Relaxed crystal structures

U3N5 (P63/mmc), relaxed in r2SCAN:
{"group": "P6_3/mmc", "cell": {"a": 3.69, "c": 18.079}, "sites": [["U", "2a", 0, 0, 0], ["U", "4f", "1/3", "2/3", 0.6659], ["N", "2c", "1/3", "2/3", 0.25], ["N", "4e", 0, 0, 0.1319], ["N", "4f", "1/3", "2/3", 0.5441]]}

U3N5 (P21/c), relaxed in r2SCAN:
{"group": "P2_1/c", "cell": {"a": 6.597, "b": 11.34, "c": 6.473, "beta": 110.18}, "sites": [["U", "4e", 0.2516, 0.9867, 0.7379], ["U", "4e", 0.2486, 0.1547, 0.2646], ["U", "4e", 0.7216, 0.1672, 0.7557], ["N", "4e", 0.1055, 0.9792, 0.3507], ["N", "4e", 0.358, 0.0059, 0.1053], ["N", "4e", 0.8909, 0.1799, 0.1505], ["N", "4e", 0.3278, 0.1675, 0.6284], ["N", "4e", 0.5973, 0.1691, 0.3856]]}

U3N5 (P21/c), relaxed in r2SCAN:
{"group": "P2_1/c", "cell": {"a": 8.442, "b": 10.667, "c": 10.676, "beta": 108.41}, "sites": [["U", "4e", 0.9775, -0.0044, 0.2449], ["U", "4e", -0.0011, 0.2513, 0.9841], ["U", "4e", 0.3394, 0.9877, 0.0798], ["U", "4e", 0.3539, 0.0125, 0.5924], ["U", "4e", 0.3424, 0.2503, 0.3483], ["U", "4e", 0.343, 0.7387, 0.323], ["N", "4e", 0.1666, 0.1138, 0.4048], ["N", "4e", 0.1499, 0.1524, 0.6668], ["N", "4e", 0.1735, 0.1176, 0.9341], ["N", "4e", 0.1599, 0.8783, 0.1819], ["N", "4e", 0.1824, 0.8869, 0.6527], ["N", "4e", 0.1519, 0.8543, 0.9112], ["N", "4e", 0.4599, 0.1116, 0.2502], ["N", "4e", 0.5334, 0.1252, 0.5188], ["N", "4e", 0.5004, 0.1363, 0.7654], ["N", "4e", 0.5058, 0.121, 0.0142]]}

U3N5 (P21/c), relaxed in r2SCAN:
{"group": "P2_1/c", "cell": {"a": 8.439, "b": 10.751, "c": 10.721, "beta": 109.01}, "sites": [["U", "2a", 0, 0, 0], ["U", "2c", 0, 0, 0.5], ["U", "4e", -0.0046, 0.2539, 0.2706], ["U", "4e", 0.3614, 0.0101, 0.3364], ["U", "4e", 0.3277, -0.0058, 0.8342], ["U", "4e", 0.3424, 0.2622, 0.0749], ["U", "4e", 0.3466, 0.7324, 0.5956], ["N", "4e", 0.1779, 0.1108, 0.4084], ["N", "4e", 0.1293, 0.1321, 0.6647], ["N", "4e", 0.1588, 0.1304, 0.9441], ["N", "4e", 0.1736, 0.8987, 0.1822], ["N", "4e", 0.1683, 0.866, 0.6451], ["N", "4e", 0.1496, 0.864, 0.9066], ["N", "4e", 0.4759, 0.1461, 0.2364], ["N", "4e", 0.5433, 0.1248, 0.5026], ["N", "4e", 0.4763, 0.1031, 0.736], ["N", "4e", 0.4962, 0.1243, -0.0114]]}

U3N5 (P-1), relaxed in r2SCAN:
{"group": "P-1", "cell": {"a": 6.56, "b": 8.45, "c": 9.245, "alpha": 68.29, "beta": 90.6, "gamma": 105.04}, "sites": [["U", "2i", 0.2898, 0.1046, 0.9497], ["U", "2i", 0.9314, 0.1213, 0.3008], ["U", "2i", 0.6187, 0.1472, 0.6099], ["U", "2i", 0.5366, 0.3759, 0.203], ["U", "2i", 0.2007, 0.3775, 0.5205], ["U", "2i", 0.8557, 0.3783, 0.8852], ["N", "2i", -0.0273, 0.1328, 0.0485], ["N", "2i", 0.5839, 0.1204, 0.3552], ["N", "2i", 0.9249, 0.1134, 0.5447], ["N", "2i", 0.2923, 0.1492, 0.6919], ["N", "2i", 0.6233, 0.1067, 0.8683], ["N", "2i", 0.8586, 0.4031, 0.1241], ["N", "2i", 0.2079, 0.3509, 0.2764], ["N", "2i", 0.5768, 0.4094, 0.4278], ["N", "2i", 0.8981, 0.3907, 0.6434], ["N", "2i", 0.4947, 0.3506, 0.9607]]}

U3N5 (P21/c), relaxed in r2SCAN:
{"group": "P2_1/c", "cell": {"a": 9.255, "b": 11.339, "c": 10.696, "beta": 125.25}, "sites": [["U", "4e", 0.0989, 0.0953, 0.1742], ["U", "4e", 0.1455, 0.0866, 0.6898], ["U", "4e", 0.6231, 0.081, 0.4409], ["U", "4e", 0.6228, 0.0951, 0.9479], ["U", "4e", 0.38, 0.2626, 0.0576], ["U", "4e", 0.8709, 0.2633, 0.8232], ["N", "4e", 0.3479, 0.0738, 0.4043], ["N", "4e", 0.4057, 0.0694, 0.7014], ["N", "4e", 0.3898, 0.0931, 0.9605], ["N", "4e", 0.8598, 0.0832, 0.9296], ["N", "4e", 0.8737, 0.0734, 0.202], ["N", "4e", 0.8802, 0.0841, 0.4718], ["N", "4e", 0.5962, 0.2298, 0.3016], ["N", "4e", 0.1531, 0.2457, 0.0766], ["N", "4e", 0.0904, 0.2398, 0.7917], ["N", "4e", 0.6472, 0.2308, 0.5809]]}

U3N5 (C2/m), relaxed in r2SCAN:
{"group": "C2/m", "cell": {"a": 13.083, "b": 7.516, "c": 9.227, "beta": 91.37}, "sites": [["U", "2a", 0, 0, 0], ["U", "2b", 0, 0.5, 0], ["U", "4e", 0.25, 0.25, 0], ["U", "4i", 0.1645, 0, 0.3591], ["U", "4i", 0.3331, 0, 0.682], ["U", "8j", 0.4208, 0.2587, 0.3229], ["N", "8j", 0.2507, 0.2091, 0.245], ["N", "4i", 0.0206, 0, 0.2439], ["N", "4i", 0.4958, 0, 0.24], ["N", "4i", 0.6767, 0, 0.0733], ["N", "8j", 0.0897, 0.2193, 0.9306], ["N", "4i", 0.1659, 0, 0.6089], ["N", "8j", 0.4037, 0.2293, 0.5614]]}

U3N5 (Cmcm), relaxed in r2SCAN:
{"group": "Cmcm", "cell": {"a": 4.263, "b": 11.373, "c": 11.138}, "sites": [["U", "4c", 0, 0.1774, 0.25], ["U", "8f", 0, 0.1401, 0.5673], ["N", "4c", 0, 0.7645, 0.25], ["N", "8f", 0, 0.0494, 0.1083], ["N", "8f", 0, 0.2906, 0.0762]]}

U3N5 (C2/c), relaxed in r2SCAN:
{"group": "C2/c", "cell": {"a": 15.117, "b": 10.676, "c": 11.897, "beta": 108.57}, "sites": [["U", "8f", 0.0728, 0.1306, 0.0877], ["U", "8f", 0.0944, 0.6153, 0.0862], ["U", "8f", 0.3324, 0.1276, 0.086], ["U", "8f", 0.3355, 0.6399, 0.092], ["U", "8f", 0.2495, 0.8669, 0.2639], ["U", "4e", 0, 0.8943, 0.25], ["U", "4e", 0, 0.3854, 0.25], ["N", "8f", 0.1962, 0.2313, 0.0701], ["N", "8f", 0.2195, 0.4996, 0.0665], ["N", "8f", 0.2139, 0.7656, 0.0922], ["N", "8f", 0.4458, 0.4991, 0.0751], ["N", "8f", 0.4545, 0.7662, 0.0727], ["N", "8f", 0.4621, 0.0299, 0.09], ["N", "8f", 0.1453, 0.5021, 0.255], ["N", "8f", 0.1255, 0.0013, 0.2319], ["N", "8f", 0.1123, 0.7523, 0.2591], ["N", "8f", 0.1166, 0.2531, 0.2422]]}

U3N5 (C2/c), relaxed in r2SCAN:
{"group": "C2/c", "cell": {"a": 11.892, "b": 5.411, "c": 7.499, "beta": 109.47}, "sites": [["U", "4a", 0, 0, 0], ["U", "8f", 0.1746, 0.5178, 0.3383], ["N", "4e", 0, 0.7653, 0.25], ["N", "8f", 0.1481, 0.2349, 0.5364], ["N", "8f", 0.8342, 0.264, 0.3953]]}

U3N5 (C2/c), relaxed in r2SCAN:
{"group": "C2/c", "cell": {"a": 16.868, "b": 10.702, "c": 10.762, "beta": 108.37}, "sites": [["U", "4a", 0, 0, 0], ["U", "4b", 0, 0.5, 0], ["U", "4e", 0, 0.2757, 0.25], ["U", "4e", 0, 0.777, 0.25], ["U", "8f", 0.181, 0.2458, 0.094], ["U", "8f", 0.1654, 0.7477, 0.0799], ["U", "8f", 0.1718, 0.9968, 0.3564], ["U", "8f", 0.1727, 0.5089, 0.8161], ["N", "8f", 0.0859, 0.361, 0.1468], ["N", "8f", 0.0748, 0.6363, 0.1674], ["N", "8f", 0.0756, 0.9138, 0.1762], ["N", "8f", 0.0899, 0.1347, 0.9395], ["N", "8f", 0.0796, 0.5908, 0.9029], ["N", "8f", 0.074, 0.8625, 0.9046], ["N", "8f", 0.2413, 0.1176, 0.2645], ["N", "8f", 0.2596, 0.365, 0.2369], ["N", "8f", 0.2281, 0.3735, 0.9717], ["N", "8f", 0.2517, 0.6265, -0.0198]]}

U3N5 (P-1), relaxed in r2SCAN:
{"group": "P-1", "cell": {"a": 6.555, "b": 8.456, "c": 18.459, "alpha": 68.27, "beta": 90.49, "gamma": 105.03}, "sites": [["U", "1a", 0, 0, 0], ["U", "1b", 0, 0, 0.5], ["U", "2i", 0.3936, 0.7532, 0.0457], ["U", "2i", 0.8262, 0.4775, 0.082], ["U", "2i", 0.2505, 0.2676, 0.1305], ["U", "2i", 0.6847, -0.0024, 0.1619], ["U", "2i", 0.077, 0.7534, 0.205], ["U", "2i", 0.4702, 0.499, 0.2539], ["U", "2i", 0.9202, 0.23, 0.2983], ["U", "2i", 0.3385, -0.0016, 0.3437], ["U", "2i", 0.7403, 0.7511, 0.3652], ["U", "2i", 0.1572, 0.5228, 0.411], ["U", "2i", 0.6077, 0.2569, 0.4526], ["N", "2i", 0.6814, 0.981, 0.0364], ["N", "2i", 0.1721, 0.4908, 0.041], ["N", "2i", 0.0306, 0.7292, 0.0836], ["N", "2i", 0.5597, 0.2363, 0.0827], ["N", "2i", 0.5146, 0.5104, 0.1278], ["N", "2i", 0.0441, 0.0259, 0.1207], ["N", "2i", 0.9165, 0.2614, 0.1701], ["N", "2i", 0.3995, 0.7801, 0.1647], ["N", "2i", 0.748, 0.7282, 0.242], ["N", "2i", 0.2469, 0.2274, 0.2578], ["N", "2i", 0.1227, 0.4973, 0.2804], ["N", "2i", 0.6397, -0.0169, 0.2836], ["N", "2i", 0.6162, 0.2667, 0.3301], ["N", "2i", 0.1142, 0.7844, 0.3185], ["N", "2i", 0.962, 0.9681, 0.3899], ["N", "2i", 0.4646, 0.4922, 0.3764], ["N", "2i", 0.427, 0.7601, 0.4261], ["N", "2i", 0.9558, 0.2547, 0.4258], ["N", "2i", 0.8387, 0.5298, 0.4523], ["N", "2i", 0.3265, 0.0334, 0.4623]]}

U3N5 (Fdd2), relaxed in r2SCAN:
{"group": "Fdd2", "cell": {"a": 22.63, "b": 10.698, "c": 7.506}, "sites": [["U", "16b", 0.9928, 0.7434, 0], ["U", "16b", 0.0795, 0.0112, 0.2601], ["U", "16b", 0.0821, 0.015, 0.7391], ["N", "16b", 0.0065, 0.8757, 0.7672], ["N", "16b", 0.0082, 0.8754, 0.2263], ["N", "16b", 0.0903, 0.1294, 0.0189], ["N", "16b", 0.0826, 0.1513, 0.485], ["N", "16b", 0.085, 0.8945, 0.4946]]}

U7N12 (R-3), relaxed in r2SCAN:
{"group": "R-3", "cell": {"a": 9.96, "c": 9.287}, "sites": [["U", "3a", 0, 0, 0], ["U", "18f", 0.1261, 0.4128, 0.0081], ["N", "18f", 0.2107, 0.0409, 0.1059], ["N", "18f", 0.1402, 0.4418, 0.2676]]}

U3N5 (P21/c), relaxed in r2SCAN:
{"group": "P2_1/c", "cell": {"a": 9.27, "b": 11.285, "c": 10.81, "beta": 125.55}, "sites": [["U", "4e", 0.099, 0.071, 0.4221], ["U", "4e", 0.1301, 0.0721, 0.9449], ["U", "4e", 0.1383, 0.749, 0.9683], ["U", "4e", 0.3572, 0.5817, 0.8213], ["U", "4e", 0.3836, 0.5971, 0.3369], ["U", "4e", 0.3845, 0.236, 0.3064], ["N", "4e", 0.0752, 0.6009, 0.8052], ["N", "4e", 0.1096, 0.6032, 0.3223], ["N", "4e", 0.1223, 0.5822, 0.5783], ["N", "4e", 0.1384, 0.2457, 0.5588], ["N", "4e", 0.155, 0.5703, 0.0935], ["N", "4e", 0.344, 0.084, 0.4331], ["N", "4e", 0.3656, 0.091, 0.9167], ["N", "4e", 0.3769, 0.7357, 0.9665], ["N", "4e", 0.4013, 0.734, 0.7253], ["N", "4e", 0.4072, 0.0656, 0.2051]]}
